Relaxed structures from a DFT study of Sn on Si's site at the C core of the basal 30° Shockley partial in SiC (P63mc)

They can include metastable forms and reference structures, such as a clean host or a free molecule. Learned potentials proposed many of the starting structures, and made any amorphous part.

The defect in the dipole's cell (C448Si447Sn), relaxed in r2SCAN:
896
Lattice="19.1785 -20.1684 -0.681 18.2296 20.1684 0.7312 0 0 12.3107" pbc="T T T"
Si 17.147 0.31 0.035
Si 20.82 -2.2 0.136
C 15.392 -0.33 0.097
Sn 11.892 0.299 0.145
C 17.268 -17.957 0.191
Si 20.831 -17.332 0.194
C 20.885 -15.441 0.248
C 20.899 -5.354 0.244
Si 19.107 -4.73 0.232
C 19.055 -2.835 0.162
C 24.434 -2.799 0.186
Si 15.492 -2.222 0.199
Si 26.21 -2.136 0.198
C 15.551 -15.435 0.285
Si 19.111 -14.809 0.259
C 19.14 -12.914 0.291
C 24.499 -12.924 0.313
Si 15.585 -12.29 0.325
Si 20.924 -12.289 0.291
C 15.593 -10.406 0.326
C 20.932 -10.398 0.303
Si 17.369 -9.774 0.303
Si 22.714 -9.761 0.324
C 17.363 -7.881 0.286
C 22.707 -7.86 0.318
Si 15.583 -7.264 0.301
Si 20.919 -7.244 0.285
C 15.564 -5.379 0.275
Si 13.783 -4.761 0.314
Si 24.474 -4.695 0.279
C 13.741 -2.864 0.282
Si 10.225 -2.349 0.328
C 13.805 -12.905 0.365
C 10.257 -10.393 0.428
C 26.286 -10.398 0.385
Si 12.037 -9.778 0.377
C 12.033 -7.896 0.358
Si 10.252 -7.29 0.418
Si 26.285 -7.209 0.392
C 10.247 -5.418 0.422
C 26.281 -5.298 0.359
Si 28.07 -9.763 0.45
C 28.067 -7.852 0.477
Si 8.469 -4.798 0.497
Si 29.895 -4.697 0.543
C 8.467 -2.929 0.536
C 31.673 -5.348 0.596
C 29.94 -2.8 0.603
Si 4.993 -2.223 0.647
Si 8.619 0.242 0.565
C 3.216 -2.845 0.664
Si 31.753 -2.191 0.689
C 5.065 -0.327 0.744
C 31.88 -0.296 0.836
Si 3.318 0.313 0.775
Si 35.419 0.321 0.836
Si 30.142 0.344 0.91
C 3.421 2.204 0.871
Si 7.042 2.79 0.931
C 8.84 2.114 0.974
C 30.202 2.242 1.025
Si 33.738 2.845 0.961
C 7.085 4.69 0.992
Si 5.299 5.341 0.963
Si 7.108 7.868 1.04
Si 28.48 2.971 1.142
Si 10.694 5.316 1.12
Si 32.017 5.373 1.07
C 10.688 7.226 1.123
C 28.49 4.827 1.163
Si 26.71 5.42 1.241
C 26.708 7.296 1.232
Si 12.473 7.862 1.207
Si 28.487 7.903 1.173
C 12.465 9.761 1.216
Si 24.926 10.397 1.228
C 24.927 12.277 1.224
Si 12.472 12.926 1.248
C 24.999 2.252 1.316
C 12.506 4.731 1.272
C 23.182 4.752 1.323
Si 16.077 5.352 1.328
Si 21.404 5.372 1.343
C 16.052 7.249 1.284
C 21.384 7.264 1.31
Si 17.828 7.877 1.304
Si 23.153 7.896 1.285
C 17.818 9.767 1.292
C 23.149 9.775 1.266
Si 14.249 10.394 1.261
Si 19.597 10.399 1.292
C 14.253 12.294 1.281
C 19.603 12.293 1.299
Si 17.828 12.917 1.308
Si 23.157 12.907 1.27
C 17.852 14.806 1.338
C 23.172 14.79 1.3
Si 16.08 15.44 1.338
Si 21.408 15.43 1.336
Si 25.075 0.353 1.438
C 14.333 2.189 1.425
C 19.707 2.215 1.429
Si 17.919 2.837 1.428
Si 12.526 2.853 1.365
Si 23.224 2.865 1.372
C 17.865 4.726 1.359
C 16.131 17.335 1.399
Si 17.92 17.964 1.416
C 23.345 -0.297 1.528
Si 19.811 0.32 1.537
C 18 19.859 1.494
C 18.065 -0.323 1.579
C 19.928 -17.959 1.719
Si 18.165 -17.329 1.738
C 16.397 -2.85 1.738
C 21.732 -2.823 1.697
Si 18.153 -2.212 1.69
Si 23.503 -2.181 1.69
Si 14.498 0.29 1.651
C 18.214 -15.44 1.793
Si 16.445 -14.806 1.824
Si 21.79 -14.815 1.796
C 21.818 -12.916 1.828
Si 18.251 -12.291 1.835
C 18.26 -10.403 1.84
Si 20.039 -9.768 1.839
C 14.696 -7.884 1.849
C 20.032 -7.873 1.825
Si 18.249 -7.255 1.818
C 18.228 -5.367 1.783
C 23.583 -5.334 1.82
Si 16.443 -4.744 1.796
Si 21.784 -4.718 1.777
C 27.208 -2.72 1.816
C 16.471 -12.914 1.855
Si 12.924 -12.277 1.914
Si 23.605 -12.292 1.85
C 12.928 -10.4 1.907
C 23.609 -10.395 1.869
Si 14.703 -9.775 1.868
Si 25.393 -9.757 1.914
C 25.388 -7.845 1.92
Si 12.914 -7.27 1.885
Si 23.598 -7.229 1.861
C 12.896 -5.383 1.873
Si 11.113 -4.764 1.945
Si 27.192 -4.653 1.904
C 11.068 -2.834 1.948
Si 12.852 -2.28 1.852
C 12.784 -0.426 1.903
Si 9.364 -9.777 1.976
C 9.361 -7.902 1.963
Si 7.587 -7.282 2.024
Si 28.965 -7.221 2.034
C 7.594 -5.408 2.049
C 28.976 -5.316 2.051
Si 5.836 -4.753 2.105
Si 7.66 -2.265 2.115
Si 29.052 -2.158 2.144
Si 32.581 -4.72 2.159
C 5.871 -2.858 2.162
C 32.631 -2.824 2.227
Si 2.345 -2.209 2.214
C 7.82 -0.371 2.188
Si 34.43 -2.2 2.265
C 2.415 -0.314 2.291
Si 0.663 0.319 2.314
Si 6.019 0.286 2.273
Si 27.636 0.55 2.348
C 34.519 -0.305 2.364
Si 32.761 0.33 2.401
C 6.122 2.175 2.44
Si 4.34 2.82 2.427
C 29.275 -0.293 2.455
C 32.844 2.219 2.495
C 4.392 4.714 2.486
Si 9.779 2.724 2.611
Si 31.092 2.861 2.566
C 9.792 4.647 2.619
C 31.125 4.749 2.615
Si 7.999 5.311 2.555
C 8.007 7.225 2.582
C 27.62 2.369 2.705
Si 29.37 5.417 2.695
C 29.376 7.294 2.704
Si 9.791 7.856 2.652
C 9.786 9.761 2.679
Si 11.569 10.398 2.745
Si 25.852 2.918 2.825
C 25.827 4.79 2.798
Si 13.402 5.352 2.808
Si 24.054 5.396 2.845
C 13.379 7.247 2.765
C 24.043 7.281 2.821
Si 15.157 7.874 2.812
Si 20.494 7.884 2.846
Si 25.817 7.902 2.778
C 15.146 9.765 2.807
C 20.486 9.77 2.83
C 25.815 9.775 2.759
Si 16.927 10.397 2.829
Si 22.262 10.401 2.81
C 11.569 12.304 2.772
C 16.932 12.293 2.842
C 22.267 12.289 2.811
Si 15.153 12.918 2.83
Si 20.495 12.915 2.839
C 11.611 2.13 2.889
C 22.358 2.23 2.931
C 15.193 4.718 2.869
C 20.528 4.736 2.894
Si 18.746 5.361 2.89
C 18.721 7.256 2.85
C 15.178 14.81 2.861
C 20.515 14.801 2.869
Si 18.748 15.436 2.887
C 18.793 17.33 2.944
C 26.056 -0.247 2.991
Si 22.45 0.335 3.048
C 17.041 2.205 2.978
Si 15.24 2.827 2.954
Si 20.579 2.847 2.953
C 20.704 -0.312 3.095
Si 17.174 0.309 3.105
C 19.055 -2.836 3.242
Si 20.819 -2.2 3.215
C 15.443 -0.34 3.165
C 17.268 -17.957 3.268
Si 20.834 -17.333 3.269
C 20.886 -15.442 3.325
Si 19.112 -14.81 3.336
C 20.898 -5.354 3.323
Si 19.107 -4.731 3.311
C 24.45 -2.787 3.262
Si 15.505 -2.232 3.273
Si 26.238 -2.117 3.281
C 15.552 -15.435 3.362
C 13.806 -12.906 3.442
C 19.14 -12.914 3.368
C 24.499 -12.923 3.39
Si 15.585 -12.29 3.401
Si 20.925 -12.29 3.368
C 15.593 -10.406 3.4
C 20.932 -10.399 3.38
Si 17.37 -9.775 3.38
Si 22.714 -9.763 3.401
C 12.033 -7.897 3.435
C 17.365 -7.884 3.362
C 22.706 -7.862 3.396
Si 15.586 -7.269 3.379
Si 20.919 -7.245 3.363
C 15.571 -5.387 3.351
C 26.284 -5.298 3.435
Si 13.791 -4.778 3.398
Si 24.48 -4.689 3.356
C 13.762 -2.899 3.363
Si 11.821 0.247 3.365
C 10.256 -10.392 3.506
C 26.287 -10.401 3.461
Si 12.036 -9.778 3.453
Si 28.07 -9.764 3.528
Si 10.252 -7.29 3.487
Si 26.285 -7.209 3.469
C 10.248 -5.419 3.494
C 28.067 -7.852 3.554
Si 8.476 -4.793 3.585
Si 29.894 -4.698 3.626
C 8.476 -2.917 3.645
Si 10.233 -2.319 3.599
C 31.672 -5.348 3.674
C 3.217 -2.845 3.736
C 29.936 -2.802 3.693
Si 4.996 -2.222 3.717
Si 31.748 -2.186 3.774
C 5.078 -0.327 3.788
Si 3.325 0.312 3.831
Si 8.598 0.261 3.834
C 31.859 -0.293 3.932
Si 35.421 0.322 3.914
C 3.425 2.202 3.945
Si 30.102 0.353 4.005
Si 7.035 2.802 4.018
Si 33.738 2.846 4.038
Si 5.298 5.344 4.041
C 8.812 2.138 4.079
C 30.204 2.24 4.109
C 7.081 4.696 4.072
Si 32.018 5.373 4.147
Si 7.11 7.862 4.117
C 10.225 -0.507 4.173
Si 28.474 2.927 4.229
C 28.486 4.802 4.245
Si 10.7 5.299 4.193
C 10.691 7.215 4.198
C 12.505 4.692 4.328
Si 26.712 5.414 4.319
C 26.709 7.293 4.31
Si 12.473 7.861 4.285
Si 28.487 7.904 4.251
C 12.464 9.76 4.294
C 23.149 9.775 4.343
Si 14.249 10.394 4.339
Si 24.926 10.397 4.306
C 24.927 12.278 4.301
Si 12.472 12.926 4.325
Si 23.158 12.907 4.345
C 24.999 2.261 4.39
Si 12.541 2.798 4.425
Si 23.226 2.866 4.447
C 17.866 4.726 4.438
C 23.182 4.754 4.4
Si 16.079 5.35 4.407
Si 21.405 5.373 4.42
C 16.053 7.248 4.362
C 21.384 7.265 4.387
Si 17.829 7.877 4.382
Si 23.154 7.896 4.362
C 17.818 9.766 4.37
Si 19.597 10.399 4.37
C 14.253 12.294 4.359
C 19.603 12.292 4.377
Si 17.827 12.916 4.386
C 17.852 14.805 4.417
C 23.172 14.791 4.373
Si 16.081 15.439 4.416
Si 21.408 15.431 4.411
Si 25.116 0.37 4.498
C 14.36 2.188 4.497
C 19.708 2.215 4.508
Si 17.919 2.836 4.508
C 16.131 17.334 4.476
Si 17.92 17.964 4.493
C 23.367 -0.289 4.588
Si 19.809 0.319 4.62
C 18 19.859 4.572
C 18.06 -0.322 4.667
Si 14.552 0.293 4.682
C 19.931 -17.96 4.796
Si 18.165 -17.33 4.815
C 16.396 -2.85 4.821
C 21.738 -2.82 4.772
Si 18.153 -2.212 4.771
Si 23.509 -2.174 4.763
C 12.865 -0.374 4.802
C 18.214 -15.44 4.87
Si 16.445 -14.807 4.902
Si 21.788 -14.811 4.874
C 16.47 -12.914 4.933
C 21.817 -12.914 4.906
Si 18.251 -12.291 4.912
Si 23.605 -12.293 4.928
C 18.26 -10.404 4.918
C 23.61 -10.395 4.947
Si 14.708 -9.781 4.946
Si 20.039 -9.769 4.916
C 14.707 -7.899 4.927
C 20.032 -7.873 4.903
Si 18.249 -7.256 4.896
Si 23.599 -7.23 4.937
C 18.227 -5.368 4.861
C 23.585 -5.334 4.894
Si 16.442 -4.745 4.876
Si 21.787 -4.717 4.853
C 27.198 -2.73 4.897
Si 12.883 -2.272 4.899
Si 12.924 -12.277 4.991
C 12.929 -10.4 4.985
Si 25.393 -9.758 4.99
C 9.364 -7.894 5.041
C 25.389 -7.846 4.997
Si 12.93 -7.295 4.965
C 12.928 -5.431 4.952
Si 11.156 -4.843 5.02
Si 27.189 -4.656 4.982
C 11.171 -3.012 5.023
Si 9.365 -9.774 5.054
Si 7.587 -7.28 5.101
Si 28.965 -7.222 5.111
C 7.589 -5.407 5.125
C 28.973 -5.319 5.129
Si 5.827 -4.757 5.182
Si 32.583 -4.722 5.236
C 5.842 -2.87 5.24
Si 7.602 -2.252 5.197
Si 29.023 -2.147 5.223
C 32.636 -2.827 5.302
Si 2.351 -2.209 5.291
Si 34.432 -2.2 5.342
C 7.614 -0.358 5.287
C 2.433 -0.313 5.366
C 34.525 -0.306 5.439
Si 0.671 0.318 5.391
Si 5.927 0.303 5.362
C 29.162 -0.262 5.515
Si 32.773 0.331 5.47
C 6.099 2.189 5.52
Si 4.331 2.832 5.507
C 32.848 2.221 5.572
Si 31.096 2.863 5.64
C 4.387 4.721 5.563
Si 8.002 5.311 5.633
Si 9.799 2.74 5.683
C 9.797 4.654 5.698
C 31.126 4.751 5.691
C 8.008 7.224 5.661
Si 9.792 7.852 5.728
C 27.591 2.373 5.779
Si 29.371 5.419 5.764
C 13.374 7.232 5.838
C 29.377 7.295 5.778
C 9.786 9.758 5.756
C 25.816 9.777 5.836
Si 11.568 10.398 5.823
C 11.569 12.304 5.849
C 10.245 -0.518 5.908
Si 25.838 2.928 5.9
C 15.191 4.714 5.948
C 25.822 4.797 5.878
Si 13.394 5.329 5.88
Si 24.051 5.4 5.923
C 18.722 7.256 5.928
C 24.042 7.284 5.899
Si 15.154 7.868 5.888
Si 20.495 7.885 5.924
Si 25.817 7.903 5.854
C 15.143 9.761 5.884
C 20.486 9.771 5.907
Si 16.926 10.395 5.906
Si 22.262 10.402 5.887
C 16.931 12.292 5.919
C 22.267 12.291 5.888
Si 15.153 12.917 5.908
Si 20.495 12.915 5.916
C 15.179 14.808 5.939
C 20.517 14.802 5.946
C 25.949 -0.285 6.047
C 11.638 2.152 5.954
C 22.363 2.23 6.008
Si 15.239 2.823 6.033
Si 20.582 2.847 6.031
C 20.53 4.736 5.971
Si 18.748 5.361 5.968
Si 18.749 15.437 5.964
C 18.796 17.331 6.022
Si 22.465 0.336 6.116
Si 27.591 0.554 6.142
C 17.039 2.205 6.059
C 20.719 -0.312 6.169
Si 11.872 0.26 6.221
Si 17.158 0.309 6.193
C 17.268 -17.957 6.346
Si 20.832 -17.332 6.348
C 19.061 -2.837 6.318
C 24.434 -2.799 6.342
Si 20.824 -2.2 6.292
C 15.411 -0.335 6.253
C 15.551 -15.435 6.441
C 20.885 -15.442 6.403
Si 19.112 -14.809 6.414
C 19.14 -12.914 6.446
Si 20.925 -12.29 6.446
C 17.364 -7.883 6.441
Si 20.92 -7.245 6.44
C 15.566 -5.383 6.431
C 20.901 -5.355 6.399
Si 19.11 -4.731 6.387
Si 24.474 -4.695 6.434
C 13.751 -2.874 6.441
Si 15.5 -2.226 6.356
Si 26.21 -2.136 6.353
C 13.805 -12.906 6.52
C 24.501 -12.925 6.468
Si 15.585 -12.291 6.481
C 15.593 -10.407 6.481
C 20.932 -10.399 6.458
C 26.287 -10.401 6.538
Si 12.036 -9.78 6.532
Si 17.37 -9.775 6.458
Si 22.714 -9.762 6.478
C 12.032 -7.9 6.514
C 22.707 -7.861 6.473
Si 15.584 -7.267 6.456
Si 26.285 -7.209 6.547
C 26.281 -5.298 6.514
Si 13.786 -4.766 6.472
Si 10.25 -2.323 6.495
C 10.256 -10.394 6.583
Si 28.07 -9.764 6.605
C 28.066 -7.853 6.631
Si 10.252 -7.29 6.574
C 10.249 -5.418 6.577
Si 8.478 -4.787 6.651
Si 29.895 -4.697 6.698
C 8.485 -2.908 6.69
Si 8.662 0.247 6.743
C 31.673 -5.348 6.751
C 3.216 -2.845 6.818
C 29.94 -2.8 6.759
Si 4.995 -2.222 6.802
Si 31.753 -2.191 6.844
C 5.068 -0.327 6.896
Si 3.32 0.312 6.927
C 31.879 -0.296 6.991
Si 35.418 0.321 6.991
C 3.422 2.203 7.025
Si 30.142 0.344 7.065
C 8.845 2.115 7.14
Si 7.047 2.788 7.089
Si 33.738 2.845 7.116
C 7.088 4.687 7.148
Si 5.301 5.339 7.117
C 30.202 2.242 7.181
Si 32.017 5.373 7.225
Si 7.111 7.863 7.194
Si 28.48 2.971 7.298
C 28.49 4.826 7.319
Si 10.698 5.301 7.274
C 10.69 7.216 7.277
Si 28.487 7.902 7.328
C 12.498 4.687 7.411
Si 26.71 5.419 7.396
C 16.054 7.248 7.438
C 26.708 7.296 7.388
Si 12.472 7.86 7.358
Si 23.154 7.896 7.44
C 12.464 9.759 7.369
C 17.818 9.766 7.447
C 23.149 9.775 7.421
Si 14.249 10.393 7.416
Si 19.597 10.399 7.447
Si 24.926 10.397 7.383
C 14.253 12.294 7.437
C 24.927 12.278 7.378
Si 12.472 12.926 7.403
Si 23.157 12.907 7.424
C 24.999 2.252 7.472
Si 12.526 2.787 7.506
Si 23.225 2.865 7.528
C 17.867 4.727 7.514
C 23.183 4.753 7.478
Si 16.079 5.351 7.483
Si 21.405 5.373 7.499
C 21.384 7.264 7.465
Si 17.829 7.877 7.46
C 19.603 12.292 7.454
Si 17.827 12.916 7.463
C 17.851 14.805 7.493
C 23.172 14.791 7.455
Si 16.08 15.439 7.493
Si 21.408 15.431 7.491
Si 25.076 0.353 7.594
C 14.342 2.188 7.578
C 19.709 2.216 7.585
Si 17.921 2.837 7.584
C 16.13 17.335 7.554
Si 17.919 17.964 7.57
C 17.998 19.859 7.647
C 18.075 -0.324 7.732
C 23.347 -0.297 7.684
Si 19.817 0.32 7.692
Si 18.159 -2.213 7.844
Si 23.504 -2.181 7.847
C 12.666 -0.358 7.843
Si 14.46 0.294 7.758
C 19.927 -17.959 7.873
Si 18.164 -17.329 7.893
C 18.214 -15.44 7.948
C 18.23 -5.368 7.938
Si 21.785 -4.718 7.932
C 16.405 -2.853 7.891
C 21.734 -2.823 7.853
Si 16.445 -14.806 7.979
Si 21.79 -14.814 7.951
C 16.471 -12.914 8.01
C 21.817 -12.915 7.983
Si 18.251 -12.291 7.99
Si 23.604 -12.292 8.004
C 18.261 -10.404 7.996
C 23.609 -10.395 8.023
Si 14.703 -9.776 8.023
Si 20.039 -9.769 7.994
C 14.696 -7.886 8.004
C 20.033 -7.873 7.981
Si 12.913 -7.275 8.04
Si 18.25 -7.256 7.973
Si 23.598 -7.229 8.016
C 12.894 -5.392 8.023
C 23.583 -5.334 7.976
Si 16.447 -4.745 7.95
C 27.208 -2.72 7.972
Si 12.834 -2.244 7.966
Si 12.924 -12.278 8.07
C 12.928 -10.401 8.063
Si 9.364 -9.778 8.131
Si 25.393 -9.756 8.067
C 9.361 -7.902 8.118
C 25.388 -7.845 8.075
Si 11.115 -4.766 8.1
Si 27.192 -4.653 8.059
C 11.07 -2.841 8.105
Si 7.588 -7.279 8.177
Si 28.965 -7.221 8.188
C 7.595 -5.404 8.199
C 28.976 -5.316 8.206
Si 5.836 -4.751 8.259
Si 32.581 -4.72 8.314
C 5.871 -2.857 8.316
Si 7.66 -2.26 8.27
Si 29.052 -2.158 8.299
C 7.812 -0.366 8.34
C 32.631 -2.824 8.382
Si 2.343 -2.209 8.368
Si 34.43 -2.2 8.421
C 2.411 -0.313 8.442
Si 6.014 0.288 8.425
C 34.519 -0.305 8.519
Si 0.661 0.319 8.468
Si 27.637 0.55 8.503
C 29.275 -0.293 8.61
Si 32.761 0.33 8.557
C 6.119 2.176 8.595
Si 4.338 2.821 8.581
C 4.391 4.715 8.64
C 32.844 2.219 8.65
Si 31.092 2.861 8.721
Si 7.998 5.314 8.712
C 8.006 7.226 8.739
Si 9.778 2.731 8.77
C 9.79 4.651 8.777
C 31.125 4.749 8.77
Si 29.37 5.417 8.85
Si 9.791 7.857 8.805
C 9.786 9.761 8.833
C 27.62 2.369 8.861
Si 13.399 5.346 8.946
C 13.377 7.244 8.91
C 29.376 7.294 8.859
Si 25.817 7.902 8.933
C 25.814 9.775 8.914
Si 11.569 10.398 8.899
C 11.569 12.304 8.927
C 11.607 2.136 9.048
Si 25.852 2.918 8.981
C 15.191 4.716 9.022
C 20.528 4.736 9.05
C 25.827 4.79 8.954
Si 18.746 5.361 9.046
Si 24.054 5.396 9.001
C 18.721 7.256 9.006
C 24.043 7.281 8.977
Si 15.156 7.872 8.964
Si 20.494 7.884 9.002
C 15.145 9.764 8.961
C 20.485 9.77 8.985
Si 16.926 10.397 8.984
Si 22.262 10.402 8.965
C 16.932 12.293 8.997
C 22.266 12.289 8.966
Si 15.153 12.918 8.985
Si 20.494 12.915 8.994
C 15.178 14.809 9.017
C 20.515 14.801 9.024
Si 18.747 15.436 9.042
C 26.057 -0.247 9.147
C 17.04 2.206 9.132
C 22.358 2.23 9.087
Si 15.239 2.824 9.106
Si 20.578 2.847 9.109
C 18.792 17.33 9.099
Si 17.166 0.309 9.241
Si 22.45 0.335 9.204
C 15.431 -0.339 9.277
C 20.704 -0.312 9.252
C 17.268 -17.957 9.423
Si 20.831 -17.332 9.424
C 19.055 -2.835 9.399
C 24.45 -2.787 9.418
Si 15.5 -2.23 9.413
Si 20.819 -2.199 9.372
Si 26.238 -2.117 9.437
Si 11.795 0.242 9.428
C 15.552 -15.435 9.518
C 20.885 -15.441 9.48
Si 19.111 -14.809 9.492
C 19.14 -12.914 9.524
C 24.497 -12.92 9.545
Si 20.924 -12.289 9.524
C 20.932 -10.398 9.536
Si 17.37 -9.775 9.535
C 17.365 -7.884 9.517
Si 15.586 -7.268 9.533
Si 20.919 -7.245 9.518
C 15.57 -5.385 9.504
C 20.898 -5.354 9.478
Si 13.79 -4.774 9.536
Si 19.107 -4.731 9.466
Si 24.48 -4.689 9.512
C 13.757 -2.894 9.479
C 13.806 -12.906 9.598
Si 15.585 -12.29 9.557
Si 26.285 -12.3 9.59
C 15.593 -10.407 9.556
C 26.286 -10.397 9.615
Si 12.036 -9.779 9.608
Si 22.714 -9.762 9.556
C 12.033 -7.898 9.591
C 22.706 -7.862 9.551
Si 10.252 -7.292 9.641
Si 26.285 -7.209 9.624
C 10.246 -5.422 9.647
C 26.283 -5.298 9.59
C 10.256 -10.392 9.661
Si 28.07 -9.763 9.682
C 28.067 -7.851 9.709
Si 8.473 -4.796 9.739
Si 10.222 -2.327 9.745
C 31.672 -5.348 9.83
Si 29.894 -4.698 9.781
C 8.467 -2.923 9.799
C 29.936 -2.802 9.849
C 3.214 -2.845 9.889
Si 4.992 -2.222 9.87
Si 31.748 -2.186 9.929
C 5.063 -0.326 9.935
Si 3.316 0.313 9.982
Si 8.575 0.264 9.982
C 31.86 -0.293 10.088
Si 35.421 0.322 10.069
C 3.421 2.204 10.099
Si 30.102 0.352 10.16
C 8.804 2.146 10.234
Si 7.028 2.808 10.172
Si 33.738 2.846 10.193
C 7.076 4.702 10.227
Si 5.295 5.347 10.195
C 10.191 -0.523 10.298
C 30.205 2.24 10.265
Si 10.695 5.316 10.346
Si 32.018 5.373 10.302
Si 28.475 2.927 10.384
C 28.486 4.802 10.4
C 10.689 7.226 10.352
Si 12.473 7.862 10.435
Si 28.487 7.904 10.406
C 12.465 9.761 10.447
C 24.999 2.261 10.546
C 12.506 4.723 10.471
Si 26.712 5.414 10.475
C 16.051 7.247 10.516
C 21.384 7.265 10.543
C 26.709 7.293 10.465
Si 17.828 7.877 10.537
Si 23.153 7.896 10.517
C 17.818 9.766 10.525
C 23.149 9.775 10.498
Si 14.249 10.394 10.494
Si 19.597 10.399 10.525
Si 24.926 10.397 10.46
C 14.253 12.294 10.514
C 19.603 12.292 10.532
C 24.927 12.278 10.454
Si 12.472 12.926 10.48
Si 17.828 12.916 10.541
Si 23.157 12.907 10.5
C 23.171 14.79 10.527
Si 12.535 2.841 10.559
Si 23.225 2.866 10.603
C 17.864 4.725 10.593
C 23.182 4.753 10.555
Si 16.076 5.35 10.561
Si 21.405 5.373 10.576
C 17.852 14.805 10.572
Si 16.081 15.439 10.571
Si 21.407 15.431 10.566
C 16.131 17.334 10.631
Si 17.92 17.964 10.648
C 23.366 -0.289 10.744
Si 25.115 0.37 10.654
C 14.349 2.19 10.65
C 19.705 2.215 10.664
Si 17.916 2.835 10.662
C 18 19.859 10.727
C 12.905 -0.428 10.777
C 18.046 -0.321 10.815
Si 14.557 0.289 10.796
Si 19.801 0.319 10.773
C 21.737 -2.82 10.928
Si 18.146 -2.211 10.923
Si 23.508 -2.174 10.919
C 19.93 -17.96 10.951
Si 18.165 -17.33 10.971
C 18.214 -15.44 11.026
Si 21.786 -14.809 11.03
C 18.224 -5.366 11.016
C 23.584 -5.334 11.05
Si 16.438 -4.741 11.029
Si 21.786 -4.716 11.009
C 16.386 -2.845 10.971
Si 12.884 -2.288 11.017
Si 16.445 -14.806 11.057
C 16.47 -12.913 11.088
C 21.815 -12.912 11.061
Si 12.924 -12.277 11.147
Si 18.251 -12.291 11.068
Si 23.604 -12.291 11.084
C 12.929 -10.399 11.14
C 18.26 -10.403 11.074
C 23.609 -10.394 11.102
Si 14.708 -9.78 11.101
Si 20.039 -9.769 11.072
Si 25.393 -9.756 11.146
C 14.707 -7.898 11.081
C 20.031 -7.873 11.059
Si 12.931 -7.291 11.118
Si 18.247 -7.255 11.051
Si 23.598 -7.229 11.093
C 12.93 -5.425 11.101
Si 27.189 -4.656 11.137
C 27.199 -2.73 11.053
Si 9.365 -9.774 11.209
C 9.364 -7.895 11.196
C 25.389 -7.845 11.153
Si 11.154 -4.845 11.171
C 11.168 -3.016 11.168
Si 7.586 -7.283 11.256
Si 28.965 -7.222 11.267
C 7.585 -5.413 11.279
C 28.973 -5.319 11.285
Si 5.824 -4.759 11.337
Si 32.583 -4.722 11.391
C 5.834 -2.873 11.394
Si 7.591 -2.255 11.351
Si 2.351 -2.209 11.446
Si 29.023 -2.147 11.378
C 7.574 -0.357 11.425
C 32.636 -2.827 11.458
Si 34.433 -2.2 11.497
C 2.432 -0.313 11.522
Si 0.671 0.318 11.546
Si 5.901 0.307 11.51
C 34.526 -0.306 11.594
Si 32.773 0.331 11.625
C 29.162 -0.262 11.671
C 6.091 2.192 11.674
C 32.848 2.221 11.728
Si 4.326 2.835 11.661
C 4.384 4.724 11.719
Si 9.77 2.794 11.834
Si 31.096 2.863 11.795
C 31.126 4.751 11.847
Si 7.989 5.331 11.787
C 8.001 7.237 11.816
C 27.591 2.373 11.934
C 9.776 4.693 11.852
Si 29.371 5.42 11.919
C 29.377 7.295 11.933
Si 9.789 7.859 11.884
C 9.786 9.763 11.911
C 10.107 -0.589 12.008
C 25.822 4.797 12.033
Si 13.396 5.344 12.033
C 13.375 7.242 11.993
Si 15.155 7.871 12.043
Si 25.817 7.903 12.01
C 15.144 9.763 12.039
C 25.815 9.777 11.991
Si 11.569 10.398 11.978
Si 22.262 10.402 12.042
C 11.569 12.304 12.005
C 22.268 12.291 12.043
C 11.608 2.364 12.099
Si 25.838 2.928 12.055
C 15.187 4.714 12.104
C 20.528 4.736 12.127
Si 18.746 5.361 12.123
Si 24.051 5.4 12.078
C 18.721 7.256 12.083
C 24.041 7.284 12.054
Si 20.494 7.884 12.079
C 20.486 9.77 12.063
Si 16.926 10.396 12.062
C 16.932 12.293 12.075
Si 15.153 12.917 12.063
Si 20.495 12.915 12.071
C 15.179 14.809 12.094
C 20.517 14.802 12.102
Si 18.749 15.437 12.12
C 25.949 -0.285 12.203
C 17.034 2.206 12.214
C 22.361 2.23 12.163
Si 15.232 2.821 12.186
Si 20.58 2.847 12.186
C 18.795 17.332 12.177
C 20.711 -0.312 12.323
Si 22.46 0.335 12.271
Si 27.591 0.554 12.297
